Relaxed structures from a DFT study of an O vacancy in a stack of amorphous HfO2 between TiN(001) electrodes

They can include metastable forms and reference structures, such as a clean host or a free molecule. Learned potentials proposed many of the starting structures, and made any amorphous part.

A periodic cell (Hf53N65O105Ti65), relaxed in r2SCAN:
288
Lattice="10.79 0 0 0 10.79 0 -0.3902 -0.1193 27.2244" pbc="T T T"
N 10.313 4.469 0.011
Ti 5.718 5.723 0.027
N 7.796 6.152 0.047
N 1.167 6.943 0.033
Ti 3.256 7.343 0.05
N 0.342 0.32 0.063
Ti 2.422 0.724 0.053
N 4.499 1.163 0.055
Ti 6.556 1.674 0.065
N 8.65 1.994 0.066
Ti 10.719 2.32 0.107
Ti 8.184 4.069 0.06
Ti 1.647 4.922 0.065
Ti 9.872 6.568 0.087
Ti 7.339 8.144 0.058
Ti 0.766 9.044 0.1
Ti 4.889 9.885 0.073
Ti 9.089 10.775 0.109
N 2.418 0.738 2.137
Ti 4.495 1.151 2.129
N 6.561 1.579 2.135
N 10.72 2.396 2.139
Ti 2.021 2.803 2.107
N 4.076 3.233 2.093
Ti 6.142 3.639 2.091
N 8.218 4.065 2.129
Ti 10.308 4.482 2.096
N 1.592 4.881 2.119
Ti 3.644 5.311 2.089
N 5.728 5.721 2.091
Ti 7.8 6.143 2.139
N 9.88 6.551 2.144
Ti 1.17 6.951 2.143
N 3.247 7.375 2.113
Ti 5.329 7.799 2.126
N 7.388 8.216 2.117
Ti 9.46 8.617 2.077
Ti 2.835 9.452 2.06
N 4.899 9.872 2.137
Ti 6.96 10.309 2.067
N 9.054 10.709 2.15
Ti 0.34 0.331 2.164
Ti 8.639 1.99 2.152
N 0.756 9.037 2.154
N 4.483 1.157 4.25
Ti 10.71 2.396 4.227
N 1.997 2.813 4.231
Ti 4.068 3.236 4.216
N 6.142 3.645 4.213
Ti 8.218 4.056 4.23
N 10.299 4.474 4.229
Ti 1.595 4.884 4.213
N 3.654 5.302 4.225
Ti 5.717 5.72 4.219
N 7.809 6.135 4.235
N 1.168 6.963 4.23
Ti 3.238 7.39 4.225
N 5.321 7.796 4.215
Ti 7.401 8.226 4.239
N 9.468 8.626 4.243
Ti 0.751 9.05 4.244
N 2.829 9.457 4.239
Ti 4.901 9.865 4.243
N 6.975 10.285 4.236
N 0.337 0.325 4.271
Ti 2.416 0.728 4.265
Ti 6.562 1.557 4.254
N 8.636 1.982 4.251
Ti 9.885 6.554 4.256
Ti 9.049 10.694 4.274
N 6.559 1.56 6.349
N 4.061 3.226 6.331
Ti 6.141 3.63 6.324
N 8.22 4.048 6.333
Ti 10.309 4.472 6.339
N 5.732 5.716 6.303
Ti 7.813 6.121 6.344
Ti 1.147 6.966 6.312
N 3.243 7.379 6.315
Ti 5.34 7.803 6.302
N 7.406 8.207 6.34
Ti 0.33 0.338 6.38
N 2.397 0.756 6.367
Ti 4.469 1.178 6.392
Ti 8.627 1.986 6.354
N -0.09 2.398 6.384
Ti 1.974 2.808 6.35
N 1.578 4.888 6.369
Ti 3.662 5.277 6.375
N 9.887 6.541 6.355
Ti 9.485 8.615 6.39
N 0.748 9.046 6.351
Ti 2.816 9.474 6.416
N 4.901 9.875 6.351
Ti 6.976 10.273 6.39
N 9.048 10.695 6.39
Ti 3.248 7.351 8.29
Ti 2.342 0.791 8.427
Ti 6.567 1.544 8.403
Ti 4.063 3.299 8.399
N 6.138 3.632 8.377
Ti 8.21 3.981 8.388
N 10.298 4.468 8.437
Ti 5.726 5.741 8.358
Ti 9.971 6.508 8.425
N 1.178 6.977 8.419
N 5.324 7.797 8.404
Ti 7.398 8.229 8.396
Ti 0.733 9.006 8.401
Ti 4.95 9.805 8.396
N 4.456 1.182 8.549
N 8.593 1.963 8.523
Ti -0.106 2.457 8.529
N 1.967 2.831 8.458
Ti 1.536 4.886 8.501
N 3.651 5.339 8.53
N 7.82 6.109 8.475
N 2.841 9.427 8.539
Ti 9.035 10.708 8.468
N 0.329 0.342 8.57
N 9.504 8.61 8.561
N 6.971 10.244 8.576
O 8.197 4.042 10.444
O 5.744 5.755 10.415
O 10.393 2.297 10.513
O 7.642 8.134 10.475
O 0.763 9.224 10.516
O 2.447 0.58 10.631
O 6.538 1.298 10.576
O 4.079 3.347 10.591
O 1.685 5.181 10.579
Hf 7.703 5.971 10.619
O 9.841 6.482 10.586
O 4.801 10.05 10.637
Hf 4.449 1.42 10.707
Hf 3.78 5.342 10.721
Hf 2.846 9.256 10.66
O 9.005 10.646 10.691
O 3.429 7.385 11.129
Hf 0.309 0.579 11.193
Hf 8.323 2.214 11.233
Hf 9.725 8.494 11.152
Hf 6.781 9.874 11.247
Hf 0.547 5.575 12.169
O 5.706 8.459 12.527
O 8.331 8.999 12.633
O 7.225 3.034 12.735
O 7.646 6.112 12.678
O 1.275 1.372 12.79
O 4.169 1.638 12.779
O 9.579 1.561 12.808
O 4.218 5.408 12.808
O 10.499 7.404 12.757
O 2.627 9.268 12.818
O -0.115 9.92 12.774
O 6.961 0.253 12.937
O 10.004 4.321 12.975
O 1.879 3.994 13.067
Hf 3.966 7.485 13.268
O 1.87 6.593 13.523
Hf 2.779 0.431 13.728
Hf 3.787 3.6 13.707
Hf 7.18 7.767 13.797
Hf 8.951 10.654 13.789
Hf 7.776 4.47 13.866
Hf 0.382 2.852 13.962
Hf 0.818 8.46 14.114
O 5.463 7.165 14.678
O 4.411 10.281 14.714
Hf 6.078 0.722 14.759
O 2.436 2.183 14.837
O 7.357 9.398 14.999
O 4.99 2.345 15.146
O 6.237 4.69 15.079
O 8.021 1.176 15.151
O 2.926 7.891 15.172
O 1.739 10.15 15.16
O 9.936 9.556 15.266
O 8.944 3.86 15.381
O 8.156 6.536 15.367
O -0.108 1.528 15.49
O 3.427 4.521 15.494
O 0.576 4.608 15.453
Hf 2.029 5.984 15.616
O 0.268 7.141 15.761
Hf 9.74 5.507 16.407
Hf 6.19 6.191 16.385
Hf 3.748 9.407 16.447
Hf 9.008 2.275 16.645
Hf 3.515 2.594 16.61
Hf 0.385 10.606 16.619
O 6.154 -0.06 16.724
Hf 7.966 9.587 16.921
O 3.263 0.653 17.091
O 4.778 7.753 17.109
O 9.291 0.379 17.373
O 7.336 2.393 17.664
O 10.172 3.607 17.715
O 7.667 5.246 17.704
O 2.075 6.369 17.692
O 1.954 9.273 17.689
O 5.003 5.199 17.822
O 7.238 7.84 17.844
O 10.093 9.057 17.925
O 4.915 2.504 18.04
O 2.343 3.574 17.993
O 0.972 1.055 18.13
O 10.05 6.399 18.279
O 4.452 9.85 18.496
Hf 0.782 7.757 18.563
Hf 5.909 0.802 18.672
Hf 6.379 3.831 18.687
O 7.52 10.375 18.837
Hf 3.262 5.211 18.955
Hf 2.632 0.07 19.071
Hf 0.659 2.854 19.127
Hf 5.357 8.065 19.051
Hf 8.305 6.479 19.406
Hf 9.505 10.345 19.501
O 9.697 1.55 19.778
O 3.777 7.034 19.936
O 0.668 9.919 20.038
O 6.793 2.099 20.066
O 6.385 6.63 20.115
O 4.394 0.99 20.196
O 4.673 4.205 20.23
O 7.608 4.513 20.234
O 8.646 8.489 20.201
O 1.893 1.581 20.442
O 2.037 4.325 20.398
O 1.143 7.043 20.41
O 10.322 3.771 20.577
O 5.888 9.312 20.614
O 2.987 9.649 20.792
Hf 8.514 2.747 20.87
O 9.36 6.225 21.199
Hf 3.419 2.81 21.503
Hf 0.447 5.318 21.519
Hf 5.729 5.338 21.685
Hf 1.333 -0.056 21.826
Hf 2.759 7.634 21.782
Hf 7.565 8.98 21.817
Hf 4.653 10.445 21.834
O 3.284 0.986 22.588
O 4.975 3.495 22.693
O 4.146 6.16 22.654
O 6.624 7.205 22.66
O 8.401 2.201 22.753
O 1.689 6.242 22.848
O 4.246 8.662 22.797
O 2.23 3.589 22.947
O 1.689 9.12 22.936
O 6.442 10.353 22.93
O 7.103 4.744 22.994
O 0.617 1.305 23.109
O 10.065 4.767 23.124
Hf 8.548 6.171 23.066
O 8.946 8.197 23.084
Hf 9.528 1.067 23.756
Hf 2.971 5.243 24.301
Hf 5.171 7.562 24.321
Hf 5.955 3.596 24.607
Hf 1.776 2.394 24.655
O 5.143 5.563 24.978
O 9.28 6.407 25.046
O 3.092 7.265 24.993
Hf 2.34 9.292 24.964
O 8.579 10.529 24.983
O 6.132 1.62 25.064
O 10.415 2.344 25.127
O 3.642 3.317 25.093
Hf 9.883 4.368 25.142
O 6.95 8.289 25.113
Hf 9.225 8.492 25.093
O 4.556 9.559 25.126
Hf 6.413 10.454 25.051
O 2.149 0.514 25.192
O 7.898 3.893 25.23
O 1.222 4.57 25.162
O 0.352 8.951 25.219
N 1.634 2.654 27.098
N 5.753 3.567 27.055
N 2.447 9.306 27.135
Ti 3.7 3.104 27.217
N 3.265 5.191 27.177
N 4.937 7.664 27.188
N 9.054 8.532 27.205
N 6.581 10.22 27.171

A periodic cell (Hf53N65O105Ti65), relaxed in r2SCAN:
288
Lattice="10.79 0 0 0 10.79 0 -0.3902 -0.1193 27.2244" pbc="T T T"
N 0.321 0.312 0.046
N 4.481 1.141 0.045
N 8.646 1.982 0.009
Ti 8.215 4.057 0.045
N 7.784 6.137 0.037
N 1.147 6.946 0.044
Ti 2.395 0.681 0.068
Ti 6.559 1.618 0.078
Ti 10.698 2.331 0.106
Ti 4.092 3.216 0.067
Ti 1.628 4.968 0.079
Ti 5.705 5.738 0.053
Ti 9.835 6.561 0.101
Ti 3.249 7.329 0.074
Ti 7.31 8.131 0.073
Ti 0.734 9.015 0.101
Ti 4.847 9.858 0.093
Ti 9.077 10.755 0.113
N 2.403 0.73 2.148
Ti 4.483 1.145 2.131
N 6.555 1.565 2.143
Ti 8.636 1.975 2.133
N 10.709 2.391 2.135
Ti 2.011 2.793 2.091
N 4.072 3.224 2.124
Ti 6.143 3.626 2.069
N 8.215 4.052 2.121
Ti 10.294 4.478 2.075
N 1.582 4.877 2.127
Ti 3.64 5.297 2.11
N 5.721 5.709 2.105
Ti 7.791 6.131 2.138
N 9.866 6.543 2.148
N 3.233 7.369 2.126
Ti 5.319 7.785 2.14
N 7.374 8.204 2.131
Ti 9.443 8.611 2.081
Ti 2.813 9.455 2.058
N 4.885 9.862 2.149
Ti 6.949 10.293 2.073
Ti 0.323 0.321 2.158
Ti 1.152 6.948 2.159
N 0.739 9.031 2.159
N 9.041 10.699 2.156
N 8.632 1.975 4.246
Ti 10.702 2.394 4.229
N 1.99 2.805 4.229
Ti 4.062 3.228 4.214
N 6.141 3.637 4.208
Ti 8.218 4.045 4.231
N 10.291 4.468 4.222
Ti 1.585 4.879 4.219
N 3.647 5.296 4.237
Ti 5.715 5.713 4.224
N 7.803 6.128 4.237
N 1.159 6.958 4.237
Ti 3.231 7.383 4.236
N 5.314 7.788 4.224
Ti 7.394 8.22 4.247
N 9.461 8.619 4.247
N 2.82 9.451 4.241
N 6.969 10.277 4.24
N 0.329 0.32 4.27
Ti 2.405 0.722 4.27
N 4.477 1.15 4.254
Ti 6.562 1.548 4.258
Ti 9.876 6.545 4.261
Ti 0.743 9.043 4.252
Ti 4.893 9.859 4.251
Ti 9.044 10.69 4.278
N 6.559 1.556 6.349
N 4.061 3.222 6.332
Ti 6.144 3.623 6.332
N 8.219 4.043 6.328
Ti 10.304 4.467 6.343
N 5.73 5.71 6.306
Ti 7.808 6.114 6.349
Ti 1.144 6.962 6.31
N 3.241 7.376 6.316
Ti 5.34 7.798 6.306
N 7.405 8.203 6.344
Ti 0.328 0.336 6.385
N 2.395 0.753 6.368
Ti 4.467 1.177 6.394
Ti 8.626 1.984 6.361
N -0.09 2.395 6.381
Ti 1.972 2.803 6.358
N 1.576 4.884 6.369
Ti 3.664 5.269 6.381
N 9.883 6.536 6.355
Ti 9.482 8.611 6.396
N 0.745 9.043 6.355
Ti 2.814 9.472 6.42
N 4.9 9.871 6.352
Ti 6.976 10.272 6.393
N 9.047 10.693 6.393
Ti 3.251 7.346 8.283
Ti 2.348 0.793 8.423
Ti 6.579 1.54 8.397
Ti 4.064 3.303 8.405
N 6.138 3.63 8.383
Ti 8.215 3.984 8.386
N 10.298 4.469 8.442
Ti 5.724 5.738 8.361
Ti 9.972 6.505 8.416
N 1.179 6.976 8.417
N 5.325 7.794 8.411
Ti 7.394 8.229 8.397
Ti 0.736 9 8.401
Ti 4.959 9.802 8.393
N 4.465 1.176 8.543
N 8.598 1.961 8.54
Ti -0.106 2.458 8.517
N 1.971 2.83 8.462
Ti 1.536 4.886 8.491
N 3.649 5.339 8.538
N 7.821 6.11 8.479
N 2.846 9.428 8.533
Ti 9.038 10.704 8.465
N 0.335 0.34 8.594
N 9.507 8.606 8.579
N 6.977 10.243 8.579
O 8.205 4.051 10.447
O 5.739 5.751 10.428
O 10.413 2.305 10.523
O 7.64 8.141 10.485
O 0.776 9.208 10.523
O 6.563 1.282 10.595
O 4.084 3.35 10.591
O 1.681 5.199 10.58
Hf 7.692 5.977 10.607
O 9.855 6.483 10.607
Hf 2.861 9.251 10.633
O 2.476 0.569 10.655
Hf 4.478 1.426 10.675
Hf 3.771 5.336 10.721
O 4.817 10.048 10.655
O 9.02 10.643 10.706
Hf 9.723 8.496 11.134
Hf 0.321 0.574 11.159
Hf 8.348 2.223 11.216
O 3.442 7.386 11.15
Hf 6.79 9.889 11.269
Hf 0.524 5.624 12.136
O 5.72 8.46 12.549
O 8.349 8.995 12.637
O 7.227 3.03 12.717
O 7.641 6.121 12.675
O 1.301 1.372 12.766
O 9.591 1.548 12.811
O 4.239 1.689 12.765
O 4.231 5.439 12.832
O 10.483 7.435 12.791
O 2.652 9.268 12.815
O -0.08 9.93 12.775
O 10.018 4.325 12.923
O 6.957 0.216 13.006
O 1.942 4.024 13.069
Hf 3.986 7.5 13.245
O 1.838 6.625 13.521
Hf 2.866 0.466 13.631
Hf 3.883 3.609 13.737
Hf 7.204 7.764 13.812
Hf 8.98 10.627 13.79
Hf 0.422 2.892 13.856
Hf 7.729 4.473 13.851
Hf 0.859 8.533 14.085
O 5.466 7.214 14.711
O 2.517 2.18 14.787
O 4.432 10.301 14.771
Hf 6.126 0.691 14.87
O 6.131 4.692 14.997
O 7.511 9.355 15.046
O 8.094 1.158 15.143
O 1.85 10.175 15.089
O 5.025 2.313 15.213
O 2.913 7.883 15.176
O 8.138 6.467 15.334
O 10.134 9.622 15.311
O 8.879 3.805 15.353
O 0.529 4.623 15.361
O 0 1.699 15.504
O 3.41 4.493 15.529
Hf 2.016 5.947 15.536
O 0.296 7.142 16.006
Hf 9.708 5.411 16.368
Hf 6.107 6.183 16.366
Hf 3.636 9.414 16.425
Hf 0.61 0.109 16.512
Hf 8.98 2.245 16.638
Hf 3.461 2.605 16.625
O 6.25 10.692 16.796
Hf 8.107 9.517 16.987
O 2.829 0.711 17.063
O 4.743 7.812 17.16
O 9.437 0.337 17.302
O 10.175 3.581 17.648
O 7.605 5.13 17.595
O 2.187 6.307 17.583
O 7.337 2.303 17.692
O 7.193 7.708 17.746
O 1.822 9.289 17.681
O 4.918 5.135 17.795
O 4.87 2.301 18.014
O 2.325 3.538 18.074
Hf 0.693 7.646 18.231
O 10.017 6.186 18.26
O 9.805 8.816 18.261
O 0.752 1.015 18.375
O 4.353 9.992 18.405
Hf 6.248 3.741 18.576
Hf 5.975 0.709 18.808
O 7.66 10.329 18.794
Hf 3.169 5.258 19.009
Hf 5.401 8.273 19.029
Hf 2.542 0.13 19.175
Hf 0.517 2.938 19.223
Hf 8.226 6.406 19.205
Hf 9.69 10.641 19.451
O 9.576 1.792 19.902
O 4.121 6.997 19.959
O 6.726 2.273 20.093
O 7.148 4.878 20.071
O 1.373 7.009 20.113
O 0.722 10.072 20.231
O 4.251 1.119 20.27
O 4.52 4.155 20.26
O 6.972 7.614 20.251
O 10.073 4.07 20.435
O 1.883 4.332 20.424
O 5.87 9.871 20.407
O 1.774 1.673 20.579
O 3.066 9.621 20.751
Hf 8.327 3.048 21.022
O 9.337 6.531 21.047
O 8.854 10.075 21.132
Hf 0.378 5.523 21.37
Hf 3.31 2.813 21.502
Hf 2.852 7.637 21.707
Hf 7.413 9.011 21.731
Hf 5.688 5.116 21.76
Hf 4.608 10.497 21.871
Hf 1.396 -0.028 21.999
O 7.481 4.5 22.445
O 3.185 0.963 22.637
O 8.284 1.974 22.618
O 4.061 6.085 22.61
O 4.467 8.559 22.592
O 1.649 6.3 22.721
O 4.998 3.515 22.778
O 6.537 6.854 22.769
Hf 8.518 6.207 22.942
O 1.871 9.069 22.941
O 2.209 3.499 23.048
O 10.104 4.887 23.022
O 6.386 10.293 22.954
O -0.046 0.634 23.09
O 8.753 8.251 23.071
Hf 9.239 1.269 24.094
Hf 2.947 5.25 24.227
Hf 5.148 7.495 24.291
Hf 1.846 2.454 24.932
Hf 5.865 3.501 24.885
O 5.13 5.533 24.948
O 3.071 7.231 24.946
O 9.197 6.428 24.971
Hf 2.285 9.256 25.025
O 8.485 10.475 25.046
O 2.053 0.498 25.127
O 6.161 1.531 25.066
O -0.307 2.475 25.064
O 7.909 3.847 25.092
Hf 9.905 4.495 25.101
O 6.88 8.245 25.117
Hf 9.173 8.48 25.074
O 4.468 9.512 25.054
Hf 6.328 10.345 25.094
O 3.67 3.337 25.159
O 1.222 4.679 25.175
O 0.306 8.875 25.197
N 1.632 2.66 27.092
N 5.759 3.548 27.061
N 9.922 4.358 27.202
N 3.26 5.184 27.219
N 4.907 7.653 27.2
N 9.025 8.516 27.194
N 2.412 9.283 27.164
N 6.551 10.179 27.197

A periodic cell (Hf53N65O105Ti65), relaxed in r2SCAN:
288
Lattice="10.79 0 0 0 10.79 0 -0.3902 -0.1193 27.2244" pbc="T T T"
N 4.509 1.136 0.026
Ti 4.116 3.207 0.049
Ti 8.249 4.042 0.042
Ti 5.731 5.73 0.043
N 7.806 6.126 0.016
N 1.165 6.943 0.045
N 0.346 0.31 0.051
Ti 2.416 0.676 0.067
Ti 6.586 1.613 0.072
Ti 10.742 2.337 0.103
Ti 1.652 4.963 0.086
Ti 9.847 6.572 0.104
Ti 3.269 7.324 0.069
Ti 7.328 8.126 0.067
Ti 0.751 9.009 0.099
Ti 4.86 9.852 0.089
Ti 9.106 10.745 0.108
N 2.426 0.727 2.146
Ti 4.509 1.141 2.122
N 6.579 1.56 2.134
Ti 8.662 1.969 2.119
N 10.733 2.388 2.134
Ti 2.033 2.79 2.091
N 4.093 3.219 2.113
Ti 6.164 3.62 2.052
N 8.238 4.046 2.109
Ti 10.318 4.476 2.077
N 1.605 4.875 2.13
Ti 3.662 5.293 2.103
N 5.742 5.703 2.095
Ti 7.81 6.123 2.124
N 9.885 6.54 2.145
N 3.253 7.365 2.123
Ti 5.338 7.781 2.135
N 7.393 8.199 2.125
Ti 9.46 8.611 2.077
Ti 2.834 9.451 2.057
N 4.905 9.858 2.147
Ti 6.967 10.288 2.069
Ti 0.347 0.318 2.159
Ti 1.172 6.945 2.157
N 0.758 9.028 2.156
N 9.063 10.695 2.151
N 4.496 1.148 4.249
N 8.651 1.973 4.239
Ti 10.719 2.392 4.224
N 2.01 2.804 4.228
Ti 4.083 3.226 4.21
N 6.16 3.634 4.199
Ti 8.235 4.042 4.222
N 10.31 4.466 4.22
Ti 1.605 4.878 4.217
N 3.667 5.294 4.233
Ti 5.734 5.711 4.219
N 7.82 6.125 4.231
N 1.176 6.956 4.236
Ti 3.25 7.381 4.233
N 5.332 7.785 4.22
Ti 7.412 8.216 4.24
N 9.478 8.617 4.243
N 2.838 9.449 4.24
Ti 4.911 9.857 4.248
N 6.987 10.275 4.235
N 0.348 0.318 4.27
Ti 2.425 0.72 4.266
Ti 6.581 1.547 4.25
Ti 9.891 6.542 4.255
Ti 0.76 9.041 4.251
Ti 9.062 10.689 4.271
N 6.575 1.556 6.344
N 4.077 3.221 6.328
Ti 6.161 3.624 6.328
N 8.234 4.043 6.322
Ti 10.319 4.466 6.34
N 5.746 5.709 6.303
Ti 7.823 6.113 6.348
Ti 1.158 6.962 6.31
N 3.256 7.375 6.315
Ti 5.355 7.797 6.304
N 7.42 8.203 6.341
Ti 0.343 0.336 6.382
N 2.411 0.753 6.366
Ti 4.483 1.177 6.393
Ti 8.641 1.985 6.359
N -0.075 2.395 6.379
Ti 1.988 2.803 6.356
N 1.591 4.883 6.369
Ti 3.68 5.269 6.378
N 9.898 6.536 6.353
Ti 9.497 8.61 6.393
N 0.76 9.042 6.353
Ti 2.829 9.473 6.418
N 4.915 9.871 6.35
Ti 6.991 10.272 6.387
N 9.062 10.693 6.389
Ti 3.263 7.347 8.281
Ti 2.362 0.796 8.423
Ti 6.591 1.541 8.395
Ti 4.08 3.305 8.403
N 6.152 3.632 8.38
Ti 8.227 3.986 8.385
N 10.311 4.47 8.441
Ti 5.736 5.74 8.36
Ti 9.983 6.505 8.418
N 1.191 6.977 8.417
N 5.338 7.795 8.409
Ti 7.409 8.232 8.396
Ti 0.745 9.001 8.4
Ti 4.972 9.804 8.391
N 4.478 1.179 8.545
N 8.611 1.963 8.531
Ti -0.095 2.458 8.516
N 1.984 2.831 8.46
Ti 1.548 4.887 8.491
N 3.661 5.341 8.539
N 7.833 6.112 8.48
N 2.858 9.429 8.535
Ti 9.049 10.706 8.463
N 0.347 0.342 8.594
N 9.518 8.608 8.574
N 6.989 10.246 8.569
O 8.212 4.054 10.446
O 5.747 5.755 10.428
O 10.414 2.307 10.523
O 7.647 8.147 10.488
O 0.783 9.209 10.521
O 6.573 1.283 10.598
O 4.096 3.355 10.582
O 1.69 5.199 10.585
Hf 7.701 5.981 10.613
O 9.861 6.488 10.608
Hf 2.868 9.257 10.634
O 2.485 0.575 10.657
Hf 4.487 1.434 10.682
Hf 3.779 5.34 10.728
O 4.824 10.053 10.657
O 9.025 10.642 10.704
Hf 9.726 8.503 11.142
Hf 0.326 0.577 11.155
Hf 8.351 2.232 11.228
O 3.443 7.393 11.159
Hf 6.792 9.89 11.282
Hf 0.527 5.625 12.14
O 5.714 8.463 12.557
O 8.346 8.998 12.65
O 7.217 3.043 12.718
O 7.633 6.131 12.681
O 1.298 1.378 12.768
O 9.583 1.551 12.82
O 4.242 1.709 12.777
O 4.227 5.452 12.838
O 10.485 7.441 12.793
O 2.644 9.282 12.821
O -0.087 9.938 12.761
O 10.02 4.325 12.922
O 6.944 0.216 13.017
O 1.944 4.037 13.09
Hf 3.971 7.508 13.257
O 1.833 6.634 13.527
Hf 2.866 0.489 13.641
Hf 3.898 3.633 13.778
Hf 7.192 7.771 13.826
Hf 8.973 10.632 13.803
Hf 0.418 2.899 13.862
Hf 7.689 4.486 13.867
Hf 0.861 8.561 14.071
O 5.443 7.24 14.728
O 2.504 2.191 14.797
O 4.417 10.306 14.79
Hf 6.106 0.699 14.882
O 6.061 4.701 14.974
O 8.072 1.168 15.143
O 7.512 9.36 15.063
O 1.849 10.2 15.101
O 5.001 2.315 15.242
O 2.873 7.898 15.19
O 8.092 6.453 15.342
O 10.157 9.625 15.288
O 8.828 3.804 15.368
O 0.494 4.623 15.367
O -0.023 1.714 15.517
Hf 1.976 5.954 15.542
O 3.376 4.505 15.557
O 0.252 7.128 16.041
Hf 9.67 5.397 16.385
Hf 6.054 6.189 16.378
Hf 3.59 9.435 16.443
Hf 0.589 0.12 16.52
Hf 8.944 2.239 16.653
Hf 3.414 2.61 16.653
O 6.223 10.7 16.809
Hf 8.042 9.517 17.023
O 2.766 0.726 17.094
O 4.689 7.826 17.183
O 9.401 0.315 17.294
O 7.551 5.143 17.604
O 2.157 6.31 17.588
O 7.297 2.316 17.7
O 10.13 3.591 17.652
O 1.761 9.298 17.705
O 4.874 5.14 17.801
O 7.131 7.713 17.75
O 4.828 2.309 18.031
O 2.275 3.539 18.095
Hf 0.639 7.635 18.215
O 9.968 6.173 18.279
O 9.741 8.801 18.303
O 0.691 1.01 18.406
O 4.306 10.02 18.413
Hf 6.207 3.752 18.588
Hf 5.922 0.719 18.829
O 7.609 10.345 18.821
Hf 3.129 5.277 19.023
Hf 5.337 8.294 19.055
Hf 2.47 0.13 19.238
Hf 0.466 2.947 19.238
Hf 8.178 6.43 19.211
Hf 9.658 10.652 19.458
O 9.495 1.812 19.868
O 4.085 6.993 19.98
O 6.663 2.287 20.103
O 7.105 4.9 20.087
O 1.329 7.015 20.106
O 4.158 1.135 20.294
O 4.483 4.162 20.261
O 6.941 7.664 20.252
O 0.66 10.131 20.323
O 1.853 4.35 20.438
O 5.805 9.907 20.434
O 10.045 4.056 20.476
O 1.681 1.71 20.624
O 3.042 9.58 20.721
Hf 8.276 3.039 21.037
O 9.298 6.533 21.044
O 8.822 10.124 21.149
Hf 0.345 5.537 21.372
Hf 3.258 2.83 21.495
Hf 2.779 7.671 21.717
Hf 7.376 9.066 21.729
Hf 5.643 5.133 21.759
Hf 4.501 10.492 21.892
Hf 1.201 0.103 22.123
O 7.426 4.515 22.482
O 8.191 1.946 22.601
O 4.017 6.093 22.6
O 4.38 8.566 22.631
O 3.094 0.998 22.664
O 1.597 6.332 22.731
O 4.953 3.526 22.778
O 6.497 6.885 22.752
Hf 8.481 6.23 22.934
O 1.802 9.153 22.941
O 10.072 4.91 23.027
O 6.299 10.287 22.963
O 2.178 3.53 23.058
O 8.723 8.27 23.057
O -0.187 0.836 23.226
Hf 2.965 5.232 24.216
Hf 8.968 1.534 24.294
Hf 5.137 7.5 24.288
Hf 1.831 2.427 24.903
Hf 5.868 3.491 24.854
O 5.16 5.524 24.922
O 3.076 7.221 24.945
O 6.305 1.534 25.018
O 8.036 3.651 25.016
O 9.161 6.446 24.957
Hf 9.182 8.521 25.045
Hf 2.29 9.246 25.012
O 8.492 10.508 25.033
O 2.06 0.483 25.136
O -0.276 2.525 25.129
O 3.69 3.309 25.141
Hf 9.971 4.549 25.099
O 6.882 8.254 25.109
O 4.467 9.512 25.069
Hf 6.332 10.326 25.094
O 1.249 4.699 25.185
O 0.319 8.849 25.202
N 5.792 3.54 27.025
N 1.663 2.656 27.084
N 8.295 1.852 27.2
N 9.944 4.371 27.208
N 3.287 5.178 27.209
N 4.925 7.645 27.192
N 9.041 8.516 27.175
N 2.427 9.276 27.16
N 6.57 10.174 27.198
